Relaxed surfaces of MgWO4 (C2/m)

Miller indices refer to the conventional cell with roughly a = 10.3 Å, b = 9.3 Å, c = 7.0 Å, beta = 107.0°. A slab's termination, or an adsorbate's site, needn't be the most stable one. Unless it was free, the lattice is the bulk crystal's, which may come from another functional.

A (110) slab (8 Mg, 32 O and 8 W atoms), relaxed in r2SCAN with the first 20 atoms held:
48
Lattice="6.9384 0 0 -1.5731 6.8921 0 0 0 26.7432" pbc="T T F"
W 4.466 5.139 11.56
W 1.503 2.385 11.695
O -0.087 1.688 11.934
Mg 4.813 1.471 12.011
O 4.326 3.439 12.046
O -0.859 5.68 11.961
O 2.724 1.098 12.068
Mg 1.136 5.927 12.152
O 3.276 6.249 12.421
O 1.474 3.944 12.62
O 4.616 1.53 14.123
O 1.241 6.117 14.322
Mg 3.381 6.439 14.591
O 1.765 2.035 14.697
Mg 1.277 4.003 14.732
O 3.366 4.375 14.676
O -0.761 3.786 14.809
O 5.376 6.686 14.782
W 4.587 3.089 15.048
W 1.624 0.335 15.183
O 5.3 0.076 7.427
O 4.096 2.921 7.655
O 2.047 4.67 7.66
O 2.507 0.622 7.863
O 0 2.31 7.932
Mg 4.123 5.02 7.876
O -0.799 5.237 7.909
Mg 2.019 2.587 8.056
W 5.32 1.665 8.219
W 0.805 5.811 8.369
O 4.165 5.222 9.841
O 5.033 1.419 9.941
O 1.757 2.785 10.011
O 1.049 5.766 10.109
O 3.468 6.6 16.635
O 4.333 2.688 16.732
O 1.057 4.054 16.802
O 1.925 0.251 16.902
W 3.712 6.555 18.375
W 0.77 3.809 18.524
Mg 4.071 2.887 18.688
O -0.049 0.236 18.834
O 6.09 3.164 18.811
Mg 1.967 0.454 18.867
O 3.583 4.852 18.88
O 4.044 0.803 19.083
O 1.994 2.553 19.088
O 0.79 5.398 19.317

A (010) slab (12 Mg, 48 O and 12 W atoms), relaxed in r2SCAN:
72
Lattice="7.0694 0 0 3.088 9.839 0 0 0 30.4851" pbc="T T F"
O 3.533 4.887 7.336
O 6.624 4.952 7.336
Mg 1.544 4.92 7.88
W 5.079 4.92 8.262
O 1.507 3.477 9.172
O 8.65 6.362 9.172
O 5.124 3.461 9.268
O 5.033 6.378 9.268
O 7.209 1.472 10.719
Mg 5.185 2.09 10.749
W 1.577 2.563 10.676
W 8.58 7.276 10.676
Mg 4.973 7.749 10.749
O 2.948 8.367 10.719
O 3.163 1.739 10.759
O 6.994 8.1 10.759
O 5.108 0.424 11.975
O 5.46 3.55 12.029
O 4.698 6.289 12.029
O 5.049 9.415 11.975
O 1.447 3.597 12.079
O 8.71 6.242 12.079
Mg 0 0 12.253
W 3.535 0 12.797
W 5.079 4.92 13.047
Mg 1.544 4.92 13.589
O 7.259 1.318 13.793
O 3.216 1.371 13.844
O 2.898 8.521 13.793
O 6.941 8.468 13.844
O 3.534 4.483 13.879
O 6.623 5.356 13.879
W 7.086 2.274 15.243
Mg 3.427 2.866 15.243
O 5.463 3.012 15.243
O 1.371 3.516 15.243
O 8.786 6.323 15.243
O 4.695 6.827 15.243
Mg 6.73 6.973 15.243
W 3.071 7.565 15.243
O 3.216 1.371 16.641
O 3.534 4.483 16.606
O 6.623 5.356 16.606
O 6.941 8.468 16.641
O 7.259 1.318 16.692
O 2.898 8.521 16.692
Mg 1.544 4.92 16.896
W 5.079 4.92 17.438
W 3.535 0 17.689
Mg 0 0 18.232
O 1.447 3.597 18.406
O 8.71 6.242 18.406
O 5.108 0.424 18.51
O 5.46 3.55 18.456
O 4.698 6.289 18.456
O 5.049 9.415 18.51
O 3.163 1.739 19.726
Mg 5.185 2.09 19.736
Mg 4.973 7.749 19.736
O 6.994 8.1 19.726
O 7.209 1.472 19.766
W 1.577 2.563 19.809
W 8.58 7.276 19.809
O 2.948 8.367 19.766
O 5.124 3.461 21.217
O 5.033 6.378 21.217
O 1.507 3.477 21.313
O 8.65 6.362 21.313
W 5.079 4.92 22.223
Mg 1.544 4.92 22.605
O 3.533 4.887 23.149
O 6.624 4.952 23.149
